Relaxed structures from a DFT study of an O vacancy in a stack of amorphous HfO2 and amorphous SiO2 between TiN(001) electrodes with 1.7 more O per nm²

They can include metastable forms and reference structures, such as a clean host or a free molecule. Learned potentials proposed many of the starting structures, and made any amorphous part.

A periodic cell (Hf35N65O121Si24Ti65), relaxed in r2SCAN:
310
Lattice="10.79 0 0 0 10.79 0 -0.2897 2.055 31.5144" pbc="T T T"
N 6.388 0.292 0.045
N 3.935 1.943 0.047
N 5.539 4.416 0.019
N 0.569 7.722 0.003
N 8.865 9.409 0.033
N 2.246 10.221 0.029
N 8.062 2.741 0.102
Ti 3.49 4.013 0.141
N 9.704 5.274 0.07
Ti 1.006 5.692 0.134
Ti 5.122 6.49 0.142
N 7.189 6.879 0.068
Ti 2.651 8.141 0.139
N 4.689 8.55 0.056
Ti 4.315 10.63 0.076
Ti 5.966 2.329 0.164
Ti 6.42 0.263 2.142
N 8.48 0.686 2.098
Ti 10.553 1.097 2.074
N 1.816 1.514 2.079
Ti 3.866 1.905 2.13
N 5.983 2.338 2.127
Ti 8.115 2.748 2.118
N 10.133 3.174 2.084
Ti 1.376 3.538 2.126
N 3.481 4.001 2.117
N 7.636 4.824 2.103
Ti 9.672 5.247 2.121
N 0.982 5.665 2.104
Ti 3.059 6.077 2.123
N 5.147 6.497 2.119
Ti 7.251 6.921 2.12
N 9.289 7.331 2.088
Ti 0.523 7.771 2.132
N 2.638 8.163 2.112
Ti 4.747 8.588 2.15
N 6.815 8.985 2.09
Ti 8.88 9.409 2.108
N 0.157 9.825 2.07
Ti 2.209 10.27 2.108
N 4.316 10.645 2.117
Ti 5.602 4.424 2.16
N 10.544 1.104 4.234
Ti 5.98 2.331 4.22
N 8.056 2.755 4.246
N 1.401 3.586 4.226
Ti 3.473 4.003 4.221
N 5.564 4.417 4.238
N 9.705 5.249 4.227
Ti 0.999 5.674 4.205
N 3.068 6.082 4.243
Ti 5.139 6.496 4.216
N 7.227 6.906 4.243
N 0.576 7.75 4.221
Ti 2.649 8.159 4.227
N 4.741 8.571 4.239
Ti 6.825 8.993 4.225
N 8.885 9.402 4.219
Ti 4.316 10.651 4.242
N 6.402 11.053 4.242
Ti 8.47 0.689 4.293
Ti 1.826 1.513 4.289
N 3.892 1.929 4.252
Ti 10.121 3.166 4.278
Ti 7.644 4.825 4.269
Ti 9.296 7.324 4.265
Ti 0.163 9.827 4.251
N 2.236 10.24 4.252
N 5.974 2.336 6.342
Ti 1.378 3.598 6.338
N 3.474 4.012 6.323
Ti 5.566 4.425 6.313
Ti 9.701 5.253 6.319
N 0.991 5.676 6.342
N 5.156 6.495 6.324
Ti 0.581 7.753 6.317
N 2.668 8.163 6.332
Ti 4.764 8.565 6.322
Ti 8.895 9.391 6.33
Ti 6.405 11.034 6.342
N 8.47 0.681 6.376
Ti 10.547 1.091 6.373
N 1.817 1.52 6.375
Ti 3.892 1.943 6.406
Ti 8.04 2.764 6.386
N 10.112 3.172 6.388
N 7.635 4.829 6.368
Ti 3.092 6.088 6.383
Ti 7.215 6.901 6.385
N 9.302 7.321 6.378
N 6.827 8.981 6.391
N 0.169 9.819 6.373
Ti 2.239 10.232 6.402
N 4.323 10.643 6.363
Ti 8.434 0.642 8.439
Ti 1.776 1.577 8.43
Ti 5.953 2.35 8.42
Ti 10.121 3.229 8.438
N 1.368 3.631 8.449
Ti 3.46 4.036 8.369
N 5.542 4.421 8.367
N 9.715 5.241 8.411
Ti 0.942 5.702 8.425
Ti 5.188 6.505 8.395
N 0.593 7.75 8.428
Ti 2.683 8.158 8.401
N 4.79 8.582 8.391
N 8.905 9.387 8.414
Ti 4.394 10.58 8.37
N 3.877 1.927 8.53
Ti 7.628 4.783 8.454
N 3.088 6.09 8.517
Ti 9.348 7.308 8.468
Ti 0.139 9.754 8.454
N 6.388 11.042 8.468
N 10.548 1.102 8.563
N 8.034 2.744 8.61
N 7.243 6.894 8.563
Ti 6.856 9.027 8.558
N 2.288 10.234 8.692
O 2.965 8.096 10.401
O 8.516 0.688 10.479
O 5.863 2.474 10.463
O 7.604 4.75 10.512
O 1.042 5.838 10.549
O 5.217 6.443 10.528
O 9.241 7.103 10.539
O 0.214 9.882 10.468
O 1.696 1.917 10.573
O 3.15 4.041 10.556
O 7.146 8.885 10.629
Hf 3.874 2.109 10.69
O 10.101 3.053 10.691
Hf 3.282 6.135 10.687
Hf 7.202 6.762 10.777
Hf 7.779 2.754 10.946
Hf 10.613 0.998 11.029
Hf 2.2 9.811 10.999
O 3.989 10.861 11.245
Hf 1.047 3.959 11.369
Hf 10.557 7.092 11.984
Hf 7.92 10.141 12.044
O 1.463 8.24 12.323
O 6.857 1.138 12.501
O 1.343 11.121 12.458
O 10.541 5.083 12.62
O 2.682 5.573 12.609
O 9.465 1.055 12.681
O 4.022 2.238 12.707
O 9.371 8.785 12.736
O 7.944 3.454 12.922
O 7.108 6.609 12.901
O 6.122 9.515 12.998
Hf 4.96 11.266 13.226
O 1.467 3.166 13.366
O 5.16 4.582 13.422
Hf 2.271 7.227 13.848
O 4.18 7.659 13.901
Hf 3.403 4.013 14.03
Hf 6.98 4.813 14.026
Hf 8.211 1.752 14.109
O -0.041 7.129 14.11
Hf 1.813 1.095 14.238
Hf 6.099 7.899 14.166
O 3.345 10.437 14.318
O 8.247 10.418 14.369
Hf -0.106 4.568 14.596
Hf 9.864 8.948 14.738
O 9.935 2.729 14.879
O 3.464 2.177 15.002
O 1.888 5.476 14.995
O 0.249 10.68 14.967
O 5.951 11.688 14.992
O 8.791 5.333 15.129
O 6.362 6.227 15.522
O 7.98 8.211 15.454
O 1.801 8.411 15.484
O 6.822 3.343 15.59
O 5.509 9.106 15.801
O 4.214 4.244 15.978
O 8.319 1.366 16.173
Hf 3.565 9.31 16.181
Hf 7.169 10.316 16.203
O 1.332 1.959 16.277
Hf 4.939 2.229 16.363
O 3.523 7.044 16.544
Hf 10.331 11.843 16.544
O 0.094 5.073 16.659
Hf 8.415 6.577 16.675
O 10.229 7.675 16.659
Hf 1.402 6.717 16.772
O 9.233 10.027 16.909
Hf 4.987 5.753 16.954
O 3.537 11.161 16.952
Hf 7.829 2.981 17.41
O 6.339 11.827 17.532
O 9.811 2.575 17.858
O 6.739 6.719 17.969
Hf 2.202 1.524 18.066
O 8.593 4.863 18.11
O 0.627 10.922 18.082
O 1.401 8.358 18.172
O 6.87 9.433 18.157
O 4.011 2.634 18.252
Hf 10.237 9.039 18.357
Hf -0.005 4.217 18.51
O 4.02 9.026 18.488
O 1.53 5.751 18.608
O 4.393 6.258 18.811
O 9.094 7.45 19.004
O 1.44 3.067 19.07
Hf 5.641 7.993 19.123
O 7.462 2.249 19.326
Hf 7.033 11.016 19.381
Hf 5.552 3.11 19.472
Hf 2.383 9.159 19.702
O 8.974 10.383 19.89
O 2.675 11.268 19.942
Hf 8.268 5.917 19.991
Hf 2.823 5.771 20.117
O 5.273 11.918 20.101
O 10.021 4.753 20.443
O 0.361 9.232 20.351
O 6.852 4.421 20.546
O 6.307 9.418 20.637
O 4.416 4.559 20.71
O 6.097 6.799 20.738
O 2.969 7.624 20.716
Si 3.9 11.635 20.932
Si 9.976 10.042 21.147
Si 5.736 5.334 21.33
O 1.578 5.138 21.52
O 4.139 10.224 21.699
O 3.77 2.124 21.914
Si 0.147 4.529 21.861
O 8.317 6.26 21.921
O -0.16 11.301 21.877
Si 5.696 9.821 22.082
O 0.26 2.965 22.23
O 9.234 9.131 22.259
O 6.515 11.159 22.524
O 5.635 5.215 22.916
Si 0.408 1.556 22.964
O 10.246 5.19 23.16
O 5.66 8.751 23.273
O 1.952 11.97 23.315
Si 8.826 5.928 23.41
Si 3.36 1.928 23.511
O 6.515 2.821 23.511
O 0.605 8.474 23.582
Si 9.776 8.671 23.733
Si 6.2 12.064 23.861
O 3.168 9.186 24.008
Si 6.352 4.338 24.089
O 4.596 11.868 24.141
O 9.05 7.318 24.195
O 7.809 5.003 24.28
O 3.203 3.238 24.433
O 10.445 12.192 24.381
Si 4.597 8.577 24.487
Si 1.729 8.885 24.685
O 4.322 7.019 24.817
O 9.514 9.805 24.844
O 7.075 11.501 25.051
O 5.398 4.284 25.397
O 1.225 10.229 25.409
Si 10.546 10.925 25.418
O 1.929 7.668 25.741
Si 3.842 3.942 25.774
O 5.093 9.227 25.882
O 2.952 5.252 26.084
Si 3.267 6.809 26.057
Si 7.153 11.592 26.679
O 10.251 11.372 26.905
O 7.869 2.217 26.966
O 3.744 3.125 27.146
O 7.861 10.215 27.147
O 5.618 11.739 27.192
O 3.964 7.402 27.404
Si 4.895 8.745 27.447
O 8.212 4.817 27.584
O 8.661 7.506 27.601
O 1.701 12.437 27.638
O 10.184 3.019 27.816
Si 8.585 3.276 27.976
Si 0.117 12.37 28.013
O 6.304 8.476 28.144
Si 7.896 8.887 28.108
O 4.156 9.913 28.313
Si 2.822 2.556 28.37
Si 8.533 6.131 28.521
Si 5.001 11.293 28.622
O 3.932 12.414 29.212
O 2.084 3.531 29.396
O 9.8 5.652 29.432
O 8.098 2.923 29.47
O 8.663 9.29 29.466
O -0.098 11.799 29.482
O 7.338 6.507 29.553
O 6.246 11.072 29.58
Ti 8.156 2.772 31.29
Ti 1.613 3.581 31.271
Ti 9.894 5.275 31.258
Ti 8.957 9.353 31.278
Ti -0.131 11.847 31.331
Ti 7.295 6.848 31.365
Ti 6.509 11.066 31.444
N 10.277 3.189 31.502
N 1.137 5.645 31.499
N 2.774 8.134 31.489

A periodic cell (Hf35N65O121Si24Ti65), relaxed in r2SCAN:
310
Lattice="10.79 0 0 0 10.79 0 -0.2897 2.055 31.5144" pbc="T T T"
N 6.393 0.302 0.042
N 3.937 1.949 0.039
N 5.542 4.423 0.01
N 0.573 7.728 -0.003
N 4.692 8.559 0.046
N 8.869 9.417 0.03
N 2.251 10.231 0.026
N 8.065 2.749 0.096
Ti 3.494 4.019 0.131
N 9.706 5.283 0.064
Ti 1.01 5.699 0.124
Ti 5.124 6.497 0.131
N 7.192 6.886 0.06
Ti 2.655 8.147 0.129
Ti 4.316 10.641 0.066
Ti 5.969 2.336 0.156
Ti 6.422 0.268 2.135
N 8.482 0.692 2.091
Ti 10.556 1.104 2.068
N 1.819 1.519 2.072
Ti 3.868 1.909 2.121
N 5.985 2.343 2.119
Ti 8.117 2.753 2.11
N 10.135 3.18 2.077
Ti 1.378 3.543 2.117
N 3.483 4.005 2.108
N 7.638 4.829 2.095
Ti 9.674 5.251 2.112
N 0.984 5.669 2.095
Ti 3.061 6.081 2.112
N 5.15 6.502 2.107
Ti 7.254 6.925 2.111
N 9.291 7.335 2.08
Ti 0.527 7.774 2.124
N 2.641 8.167 2.102
Ti 4.75 8.593 2.14
N 6.817 8.99 2.084
Ti 8.883 9.414 2.102
N 0.16 9.83 2.064
Ti 2.214 10.276 2.102
N 4.319 10.65 2.109
Ti 5.603 4.428 2.151
N 10.546 1.105 4.225
N 3.893 1.93 4.243
Ti 5.981 2.333 4.21
N 8.057 2.757 4.238
N 1.403 3.586 4.217
Ti 3.474 4.004 4.21
N 5.566 4.418 4.228
N 9.707 5.25 4.217
Ti 1.001 5.675 4.196
N 3.069 6.083 4.232
Ti 5.14 6.497 4.204
N 7.229 6.907 4.233
N 0.578 7.75 4.212
Ti 2.651 8.159 4.216
N 4.742 8.572 4.228
Ti 6.826 8.994 4.215
N 8.886 9.403 4.21
Ti 0.164 9.827 4.241
N 2.238 10.241 4.242
Ti 4.317 10.653 4.232
N 6.403 11.055 4.233
Ti 8.472 0.69 4.284
Ti 1.828 1.514 4.281
Ti 10.122 3.167 4.269
Ti 7.645 4.827 4.26
Ti 9.297 7.324 4.256
N 5.974 2.334 6.332
Ti 1.379 3.594 6.329
N 3.474 4.008 6.311
Ti 5.566 4.422 6.302
Ti 9.702 5.249 6.309
N 0.992 5.672 6.331
N 5.157 6.492 6.311
Ti 0.582 7.749 6.305
N 2.669 8.16 6.32
Ti 4.764 8.563 6.309
Ti 8.895 9.388 6.318
Ti 6.405 11.032 6.33
N 8.47 0.678 6.366
Ti 10.546 1.087 6.362
N 1.817 1.517 6.365
Ti 3.894 1.94 6.397
Ti 8.039 2.761 6.379
N 10.113 3.169 6.378
N 7.635 4.826 6.358
Ti 3.093 6.084 6.371
Ti 7.215 6.899 6.374
N 9.302 7.318 6.366
N 6.827 8.979 6.38
N 0.17 9.815 6.361
Ti 2.24 10.228 6.389
N 4.324 10.64 6.352
Ti 8.433 0.633 8.429
Ti 1.774 1.565 8.418
Ti 5.951 2.346 8.409
Ti 10.12 3.221 8.423
N 1.367 3.624 8.445
Ti 3.461 4.024 8.357
N 5.541 4.415 8.357
Ti 7.626 4.782 8.442
N 9.715 5.235 8.4
Ti 0.942 5.697 8.411
Ti 5.189 6.501 8.38
N 0.594 7.742 8.416
Ti 2.685 8.153 8.388
N 4.791 8.576 8.377
N 8.904 9.381 8.402
Ti 0.14 9.745 8.438
Ti 4.394 10.574 8.36
N 3.876 1.918 8.518
N 3.088 6.082 8.492
N 7.242 6.891 8.549
Ti 9.347 7.303 8.454
Ti 6.855 9.023 8.544
N 6.387 11.036 8.455
N 10.546 1.092 8.55
N 8.033 2.739 8.6
N 2.287 10.225 8.678
O 2.974 8.085 10.388
O 5.859 2.46 10.458
O 7.601 4.749 10.503
O 1.057 5.823 10.538
O 5.217 6.44 10.511
O 9.235 7.092 10.519
O 0.213 9.859 10.452
O 8.508 11.464 10.467
O 1.695 1.889 10.552
O 3.151 4.018 10.552
O 7.138 8.882 10.618
Hf 3.875 2.083 10.67
O 10.099 3.03 10.673
Hf 3.283 6.12 10.65
Hf 7.194 6.767 10.764
Hf 7.781 2.752 10.913
Hf 10.61 0.97 11.013
Hf 2.198 9.795 10.989
O 3.998 10.836 11.223
Hf 1.038 3.93 11.329
Hf 10.548 7.081 11.965
Hf 7.917 10.125 12.044
O 1.462 8.208 12.299
O 1.349 11.102 12.441
O 6.845 1.111 12.507
O 10.584 5.069 12.602
O 2.792 5.581 12.604
O 9.468 0.988 12.66
O 3.987 2.184 12.704
O 9.363 8.768 12.719
O 8.024 3.427 12.881
O 7.101 6.613 12.893
O 6.092 9.455 13.004
Hf 4.967 11.219 13.21
O 1.49 3.154 13.331
O 5.239 4.474 13.283
Hf 2.224 7.157 13.831
Hf 3.463 3.96 13.924
Hf 7.02 4.79 13.952
Hf 8.24 1.729 14.09
O -0.056 7.11 14.081
Hf 1.831 1.056 14.235
O 4.132 7.658 14.191
Hf 6.126 7.875 14.226
O 3.345 10.374 14.28
O 8.231 10.389 14.353
Hf -0.063 4.488 14.58
Hf 9.856 8.912 14.728
O 9.997 2.651 14.834
O 0.277 10.613 14.93
O 3.484 2.131 15.028
O 1.905 5.452 14.972
O 5.932 11.635 14.995
O 8.84 5.269 15.13
O 7.98 8.149 15.406
O 6.913 3.277 15.468
O 6.405 6.135 15.511
O 1.746 8.259 15.497
O 4.325 4.287 15.787
O 5.587 9.062 15.882
Hf 3.556 9.102 16.016
O 8.36 1.34 16.142
Hf 5.063 2.344 16.244
Hf 7.187 10.343 16.223
O 1.357 1.845 16.268
Hf 10.348 11.763 16.527
O 0.226 4.848 16.635
Hf 8.302 6.503 16.628
Hf 1.359 6.612 16.824
O 10.168 7.488 16.76
O 9.287 9.914 16.791
O 3.473 7.011 16.858
Hf 4.952 5.698 17.006
O 3.237 10.655 17.094
Hf 7.845 2.975 17.38
O 6.429 1.154 17.511
O 9.782 2.489 17.873
Hf 2.231 1.355 18.04
O 4.048 2.378 18.027
O 6.58 6.705 17.99
O 8.641 4.885 18.061
O 0.519 10.883 18.11
O 1.366 8.313 18.173
O 7.032 9.651 18.219
Hf 10.215 8.989 18.363
Hf 0.057 4.085 18.497
O 4.184 5 18.694
O 1.369 5.732 18.697
O 4.219 8.782 18.846
O 1.536 2.987 19.054
O 8.868 7.547 19.118
Hf 5.997 8.203 19.239
O 7.374 2.49 19.32
Hf 5.34 3.332 19.344
Hf 7.082 11.273 19.456
Hf 2.404 9.002 19.708
O 2.701 11.147 19.94
Hf 8.367 5.816 19.982
O 9.002 10.6 19.975
O 5.244 12.068 20.116
Hf 2.747 5.522 20.169
O 0.308 9.195 20.325
O 6.705 4.681 20.411
O 10.019 4.658 20.436
O 2.721 7.382 20.7
O 6.528 9.579 20.735
O 5.662 6.957 20.792
Si 3.902 11.612 20.926
O 4.355 4.532 21.062
Si 10.008 10.081 21.162
Si 5.642 5.468 21.411
O 1.58 4.796 21.556
O 4.239 10.223 21.697
O 3.629 2.065 21.918
Si 0.081 4.416 21.887
O 8.246 6.235 21.898
O 0.047 11.194 21.96
Si 5.79 9.912 22.137
O -0.053 2.881 22.312
O 9.221 9.198 22.278
O 6.535 11.294 22.557
O 5.779 5.393 23.003
Si 0.346 1.532 23.068
O 10.262 5.273 23.1
O 5.726 8.862 23.347
Si 8.815 5.943 23.386
Si 3.343 2.016 23.538
O 1.88 12.17 23.546
O 6.471 2.915 23.551
O 0.595 8.483 23.579
Si 9.765 8.686 23.732
Si 6.175 12.159 23.898
O 3.167 9.225 23.997
Si 6.396 4.427 24.148
O 9.017 7.336 24.154
O 4.573 11.935 24.16
O 7.902 4.984 24.325
O 3.318 3.379 24.399
O 10.308 12.121 24.432
Si 4.607 8.654 24.505
Si 1.725 8.905 24.671
O 4.348 7.093 24.842
O 9.493 9.734 24.922
O 7.053 11.559 25.069
O 1.206 10.234 25.411
O 5.461 4.392 25.475
Si 10.505 10.877 25.473
O 1.932 7.694 25.731
Si 3.897 4.02 25.79
O 5.058 9.308 25.916
O 2.986 5.309 26.122
Si 3.281 6.867 26.069
Si 7.143 11.627 26.691
O 7.882 2.238 26.976
O 10.26 11.336 26.966
O 3.749 3.156 27.134
O 7.843 10.243 27.15
O 5.614 11.789 27.212
O 3.947 7.463 27.429
Si 4.881 8.799 27.471
O 8.232 4.834 27.58
O 8.65 7.53 27.595
O 1.717 12.449 27.644
O 10.203 3.022 27.809
Si 8.606 3.295 27.974
Si 0.135 12.375 28.023
Si 7.887 8.912 28.104
O 6.295 8.507 28.155
Si 2.831 2.59 28.36
O 4.154 9.961 28.354
Si 8.537 6.153 28.512
Si 5.006 11.338 28.641
O 3.943 12.468 29.226
O 2.081 3.559 29.387
O 9.806 5.676 29.427
O 8.12 2.944 29.47
O 7.34 6.517 29.546
O 8.665 9.309 29.46
O -0.078 11.823 29.5
O 6.261 11.106 29.583
Ti 9.895 5.286 31.248
Ti 8.162 2.781 31.285
Ti 1.613 3.592 31.257
Ti 8.96 9.362 31.269
Ti -0.125 11.856 31.338
Ti 7.296 6.855 31.356
Ti 6.515 11.076 31.442
N 10.281 3.2 31.501
N 1.139 5.651 31.493
N 2.777 8.141 31.478

A periodic cell (Hf35N65O121Si24Ti65), relaxed in HSE06:
310
Lattice="10.79 0 0 0 10.79 0 -0.2897 2.055 31.5144" pbc="T T T"
N 10.56 1.13 0.037
N 1.427 3.577 0.037
N 6.372 0.29 0.072
N 3.916 1.942 0.067
N 8.057 2.76 0.139
N 5.537 4.426 0.056
N 9.695 5.285 0.117
N 7.187 6.859 0.129
N 0.562 7.728 0.055
N 4.668 8.552 0.096
N 8.867 9.416 0.064
N 2.25 10.24 0.096
Ti 4.323 10.618 0.122
Ti 5.949 2.307 0.214
Ti 3.47 4.039 0.182
Ti 1.033 5.7 0.183
Ti 5.07 6.5 0.188
Ti 2.636 8.121 0.184
N 8.466 0.693 2.123
Ti 10.559 1.086 2.116
N 1.81 1.521 2.107
Ti 3.861 1.908 2.144
Ti 8.109 2.75 2.128
N 10.126 3.178 2.092
N 3.475 4 2.143
N 7.63 4.817 2.122
N 0.971 5.664 2.129
Ti 3.059 6.072 2.111
N 5.142 6.501 2.144
Ti 7.24 6.908 2.128
N 9.286 7.338 2.103
N 2.626 8.167 2.133
N 6.807 8.992 2.096
N 0.144 9.825 2.078
Ti 2.196 10.298 2.145
N 4.316 10.646 2.139
Ti 6.412 0.292 2.169
N 5.976 2.344 2.156
Ti 1.36 3.51 2.17
Ti 5.623 4.43 2.199
Ti 9.63 5.259 2.161
Ti 0.512 7.799 2.181
Ti 4.759 8.59 2.188
Ti 8.857 9.397 2.158
N 10.535 1.111 4.24
Ti 5.962 2.297 4.196
N 8.049 2.765 4.248
N 1.398 3.584 4.223
Ti 3.459 4.032 4.227
N 5.548 4.421 4.246
N 9.699 5.244 4.223
Ti 1.03 5.686 4.214
Ti 5.093 6.516 4.203
N 7.219 6.904 4.242
N 0.56 7.754 4.216
Ti 2.619 8.13 4.246
N 4.728 8.574 4.245
Ti 6.832 9.024 4.22
N 8.882 9.405 4.224
N 6.393 11.048 4.248
Ti 8.415 0.71 4.332
Ti 1.852 1.527 4.319
N 3.877 1.934 4.265
Ti 10.118 3.183 4.29
Ti 7.615 4.802 4.301
N 3.068 6.087 4.257
Ti 9.312 7.298 4.293
Ti 0.131 9.825 4.259
N 2.227 10.247 4.251
Ti 4.347 10.652 4.266
Ti 10.559 1.075 6.348
N 5.967 2.337 6.336
Ti 1.355 3.571 6.305
N 3.468 4.018 6.31
Ti 5.586 4.448 6.284
Ti 9.658 5.265 6.276
N 0.986 5.679 6.337
N 5.145 6.499 6.303
Ti 0.588 7.78 6.272
N 2.665 8.166 6.326
Ti 4.765 8.553 6.291
Ti 8.882 9.371 6.296
Ti 6.391 11.034 6.329
N 8.462 0.679 6.367
N 1.812 1.533 6.368
Ti 3.872 1.964 6.42
Ti 8.03 2.779 6.401
N 10.098 3.176 6.391
N 7.628 4.833 6.37
Ti 3.136 6.082 6.408
Ti 7.17 6.888 6.394
N 9.291 7.318 6.383
N 6.822 8.989 6.394
N 0.155 9.817 6.384
Ti 2.227 10.266 6.367
N 4.316 10.644 6.352
Ti 3.459 4.053 8.342
N 5.53 4.427 8.343
Ti 4.421 10.576 8.328
Ti 8.389 0.67 8.4
Ti 1.788 1.583 8.392
Ti 5.934 2.323 8.406
Ti 10.129 3.266 8.401
N 1.366 3.63 8.424
Ti 7.605 4.752 8.419
N 9.706 5.236 8.386
Ti 0.949 5.706 8.385
Ti 5.163 6.534 8.374
Ti 9.372 7.277 8.432
N 0.587 7.763 8.405
Ti 2.639 8.153 8.366
N 4.788 8.585 8.356
N 8.905 9.387 8.383
Ti 0.083 9.744 8.431
N 10.555 1.102 8.532
N 3.867 1.931 8.517
N 3.076 6.102 8.495
N 7.24 6.897 8.535
N 6.38 11.047 8.461
N 8.032 2.749 8.6
Ti 6.869 9.057 8.554
N 2.29 10.241 8.652
O 2.951 8.108 10.349
O 8.511 0.69 10.44
O 5.856 2.47 10.436
O 0.217 9.887 10.417
O 1.689 1.923 10.539
O 3.142 4.05 10.537
O 7.593 4.751 10.478
O 1.041 5.836 10.516
O 5.21 6.466 10.504
O 9.241 7.103 10.499
Hf 3.276 6.146 10.647
O 7.145 8.894 10.576
Hf 3.863 2.115 10.664
O 10.104 3.059 10.655
Hf 7.194 6.757 10.729
Hf 7.77 2.759 10.907
Hf 10.605 1.004 10.972
Hf 2.201 9.822 10.963
O 3.982 10.868 11.222
Hf 1.046 3.962 11.336
Hf 10.556 7.1 11.95
Hf 7.921 10.147 12.014
O 1.468 8.237 12.279
O 1.334 11.127 12.419
O 6.859 1.131 12.478
O 9.455 1.034 12.631
O 10.561 5.097 12.597
O 2.723 5.606 12.59
O 4.022 2.233 12.684
O 9.36 8.781 12.704
O 7.946 3.447 12.892
O 7.095 6.609 12.873
O 6.125 9.509 12.963
Hf 4.968 11.267 13.198
O 1.48 3.182 13.332
O 5.176 4.573 13.405
Hf 2.261 7.234 13.823
Hf 3.415 4.016 13.999
Hf 6.993 4.814 14.002
O 4.163 7.718 13.963
Hf 8.232 1.749 14.073
O -0.026 7.153 14.07
Hf 6.106 7.902 14.149
Hf 1.811 1.099 14.204
O 3.34 10.447 14.284
O 8.245 10.415 14.345
Hf -0.096 4.566 14.574
Hf 9.854 8.948 14.707
O 9.959 2.721 14.832
O 0.243 10.674 14.935
O 3.458 2.187 14.979
O 1.889 5.488 14.962
O 5.946 11.688 14.971
O 8.807 5.333 15.108
O 7.984 8.206 15.424
O 6.371 6.221 15.499
O 1.806 8.398 15.48
O 6.842 3.339 15.566
O 5.54 9.111 15.783
O 4.23 4.245 15.948
O 8.337 1.365 16.133
Hf 3.584 9.293 16.117
Hf 7.177 10.328 16.19
O 1.342 1.921 16.254
Hf 4.944 2.234 16.331
Hf 10.342 11.824 16.526
O 0.124 5.051 16.638
O 3.525 7.036 16.554
O 10.221 7.662 16.644
Hf 8.406 6.575 16.654
Hf 1.414 6.711 16.764
Hf 4.996 5.748 16.943
O 9.232 10.022 16.899
O 3.553 11.133 16.919
Hf 7.832 2.965 17.386
O 6.371 11.85 17.511
O 9.808 2.564 17.826
O 6.73 6.735 17.938
Hf 2.223 1.49 18.039
O 8.605 4.862 18.09
O 0.639 10.897 18.061
O 4.022 2.614 18.224
O 1.377 8.324 18.179
O 6.86 9.454 18.157
Hf 10.229 9.024 18.349
Hf 0.011 4.197 18.485
O 4.017 9.007 18.488
O 1.544 5.722 18.596
O 4.407 6.239 18.808
O 1.439 3.029 19.026
O 9.084 7.442 18.995
Hf 5.645 7.994 19.117
O 7.452 2.259 19.316
Hf 7.033 11.026 19.383
Hf 5.55 3.119 19.451
Hf 2.378 9.149 19.68
O 8.967 10.391 19.906
O 2.698 11.255 19.931
Hf 8.292 5.895 19.983
Hf 2.83 5.769 20.109
O 5.279 11.935 20.114
O 0.352 9.241 20.337
O 10.034 4.735 20.43
O 6.854 4.428 20.522
O 6.3 9.432 20.643
O 4.426 4.558 20.71
O 6.098 6.8 20.733
O 2.948 7.62 20.705
Si 3.906 11.635 20.938
Si 9.983 10.05 21.15
Si 5.747 5.335 21.322
O 1.586 5.109 21.502
O 4.149 10.238 21.719
O 3.758 2.118 21.922
Si 0.154 4.517 21.854
O 8.321 6.24 21.911
O -0.145 11.306 21.875
Si 5.7 9.828 22.096
O 0.253 2.962 22.252
O 9.264 9.142 22.276
O 6.529 11.15 22.56
O 5.653 5.196 22.906
Si 0.411 1.551 22.978
O 10.256 5.197 23.144
O 5.654 8.754 23.282
O 1.952 11.98 23.339
Si 8.833 5.924 23.4
Si 3.364 1.929 23.522
O 6.536 2.812 23.534
O 0.616 8.461 23.615
Si 9.791 8.668 23.748
Si 6.211 12.061 23.89
O 3.171 9.181 24.034
Si 6.364 4.333 24.091
O 4.604 11.877 24.148
O 9.053 7.315 24.183
O 7.819 5.002 24.276
O 10.447 12.167 24.391
O 3.211 3.232 24.453
Si 4.601 8.575 24.5
Si 1.737 8.876 24.714
O 4.33 7.018 24.828
O 9.529 9.789 24.872
O 7.073 11.512 25.096
O 5.404 4.281 25.396
O 1.233 10.218 25.436
Si -0.233 10.914 25.441
Si 3.853 3.937 25.788
O 1.945 7.663 25.77
O 5.1 9.219 25.895
O 2.97 5.25 26.097
Si 3.283 6.805 26.073
Si 7.164 11.592 26.722
O 10.271 11.375 26.926
O 7.873 2.216 27.021
O 3.745 3.127 27.165
O 7.881 10.222 27.198
O 5.635 11.728 27.241
O 3.986 7.394 27.416
Si 4.91 8.738 27.459
O 8.232 4.819 27.643
O 8.687 7.508 27.663
O 1.704 12.439 27.673
O 10.184 3.007 27.867
Si 8.589 3.274 28.029
Si 0.124 12.362 28.05
O 6.322 8.47 28.148
Si 7.909 8.887 28.151
O 4.17 9.897 28.331
Si 2.832 2.553 28.394
Si 8.55 6.133 28.578
Si 5.003 11.277 28.66
O 3.932 12.403 29.232
O 2.094 3.519 29.429
O 8.098 2.929 29.521
O 9.8 5.656 29.507
O 8.652 9.286 29.524
O -0.082 11.796 29.525
O 7.342 6.514 29.594
O 6.229 11.055 29.637
Ti 8.142 2.774 31.33
Ti 1.654 3.591 31.293
Ti 9.893 5.276 31.324
Ti 8.975 9.333 31.321
Ti 7.267 6.835 31.387
Ti -0.181 11.86 31.363
N 2.769 8.139 31.47
Ti 6.52 11.11 31.486
